Relaxed surfaces of HfCu2I6 (P21/c)

Miller indices refer to the conventional cell with roughly a = 7.3 Å, b = 11.1 Å, c = 8.2 Å, beta = 106.7°. A slab's termination, or an adsorbate's site, needn't be the most stable one. Unless it was free, the lattice is the bulk crystal's, which may come from another functional.

A (100) slab (8 Cu, 4 Hf and 24 I atoms), relaxed in r2SCAN+rVV10:
36
Lattice="8.161 0 0 0 11.0745 0 0 0 25.7717" pbc="T T F"
I 2.053 6.131 7.404
I 6.133 10.481 7.404
I 6.063 6.315 7.531
I 1.983 10.296 7.531
I 0.135 2.653 8.18
I 4.216 2.884 8.18
Cu 2.301 8.132 8.907
Cu 6.382 8.48 8.907
Hf 8.084 0.005 9.366
Hf 4.003 5.533 9.366
Cu 6.372 2.605 9.819
Cu 2.292 2.932 9.819
I 4.218 8.174 10.565
I 0.137 8.437 10.565
I 1.944 0.809 11.248
I 6.024 4.728 11.248
I 6.081 0.584 11.274
I 2.001 4.953 11.274
I 4.072 6.121 14.498
I 0.048 6.347 14.524
I 4.129 10.265 14.524
I 8.152 10.491 14.498
I 5.935 2.637 15.207
I 1.855 2.9 15.207
Cu 3.78 8.143 15.953
Cu 7.861 8.469 15.953
Hf 2.069 5.542 16.406
Hf 6.15 11.07 16.406
Cu 7.851 2.595 16.865
Cu 3.771 2.943 16.865
I 1.856 8.19 17.592
I 5.937 8.422 17.592
I 4.09 0.778 18.241
I 0.009 4.759 18.241
I 8.1 0.593 18.368
I 4.02 4.944 18.368

A (110) slab (8 Cu, 4 Hf and 24 I atoms), relaxed in r2SCAN+rVV10 with the first 10 atoms held:
36
Lattice="8.161 0 0 2.0887 13.0923 0 0 0 27.065" pbc="T T F"
Hf 4.08 4.684 12.442
I 6.164 9.766 13.407
I 2.032 9.771 13.453
I 2.049 3.105 13.643
Cu 2.041 7.226 13.61
Cu 6.122 7.218 13.605
I 6.077 3.061 13.658
I 4.084 6.26 14.904
I 8.164 6.466 15.034
Hf 8.161 9.368 15.395
I 6.141 0.346 7.465
I 2.021 0.359 7.48
I 6.164 9.83 8.967
I 2.087 10.169 9.066
Cu 4.308 11.507 9.154
Cu 8.021 11.503 9.155
Hf 8.152 0.044 9.415
I 8.156 2.907 9.852
I 4.078 3.122 9.958
I 2.092 6.316 11.218
I 6.103 6.264 11.234
Cu 2.067 2.202 11.276
Cu 6.09 2.185 11.274
I 4.1 12.727 11.506
I 8.235 12.718 11.501
I 4.073 12.362 15.699
I 8.147 12.268 15.802
Cu 6.055 11.546 17.238
Cu 2.086 11.579 17.25
I 8.227 2.708 17.284
I 3.974 2.674 17.402
I 1.987 9.018 17.407
I 6.141 8.986 17.367
Hf 1.993 0.874 17.929
I 2.125 12.669 19.545
I 5.958 12.563 19.562

A (010) slab (4 Cu, 2 Hf and 12 I atoms), relaxed in r2SCAN+rVV10 with the first 9 atoms held:
18
Lattice="7.2887 0 0 -2.3386 7.8187 0 0 0 24.1518" pbc="T T F"
I 0.02 4.268 10.871
Cu 6.351 1.85 10.998
Cu 5.182 5.76 10.988
I 1.189 0.359 11.115
I 3.707 5.363 13.037
I 4.926 1.414 13.066
Hf 0 0 13.761
I 1.243 2.456 14.485
I 0.024 6.405 14.456
I 0.639 2.402 7.091
I -0.26 6.223 7.224
Hf -1.15 3.948 8.43
I 3.674 5.287 8.931
I 4.693 1.542 9.032
Cu 6.174 1.986 15.367
Cu 5.082 5.534 15.35
I 3.802 7.471 16.482
I 4.925 3.55 16.863

A (101) slab (12 Cu, 6 Hf and 36 I atoms), relaxed in r2SCAN+rVV10:
54
Lattice="11.0745 0 0 0 12.4024 0 0 0 31.8666" pbc="T T F"
I 10.382 0.681 7.663
I 3.276 11.465 8.71
Cu 2.276 0.951 9.783
I 10.533 9.72 9.78
I 6.475 9.396 9.866
Hf 10.781 0.054 10.279
I 0.92 2.73 10.7
Cu 8.47 10.626 10.946
Cu 2.607 11.228 11.181
I 8.307 0.757 11.254
I 2.904 8.432 11.432
I 6.109 6.182 12.146
I 10.272 6.215 12.121
Hf 5.546 8.936 12.527
I 4.771 11.667 12.737
I 0.782 11.8 12.848
Cu 8.156 7.181 13.252
I 8.187 9.728 13.485
I 2.611 5.054 13.825
Cu 2.851 7.739 13.885
I 6.205 2.859 14.362
I 10.371 2.907 14.405
Hf 11.016 5.633 14.817
I 0.698 8.356 15.176
I 4.859 8.471 15.237
Cu 8.281 3.769 15.578
I 8.38 6.354 15.785
I 2.843 1.59 16.082
Cu 2.744 4.174 16.288
I 10.397 11.875 16.629
I 6.235 11.99 16.691
Hf 5.479 2.311 17.05
I 4.834 5.037 17.462
I 0.668 5.084 17.505
Cu 8.388 0.205 17.982
I 8.148 2.89 18.042
I 2.649 10.618 18.382
Cu 2.619 0.763 18.614
I 6.319 8.546 19.018
I 10.309 8.679 19.129
Hf 0.009 11.41 19.34
I 4.734 1.729 19.746
I 0.571 1.761 19.72
I 8.441 11.914 20.435
I 2.77 7.187 20.613
Cu 8.145 9.118 20.686
Cu 2.933 9.72 20.921
I 6.457 5.214 21.166
Hf 5.243 7.889 21.588
I 0.938 10.949 22.001
Cu 7.813 6.992 22.083
I 4.996 10.626 22.086
I 8.814 8.881 23.157
I 4.845 7.263 24.203
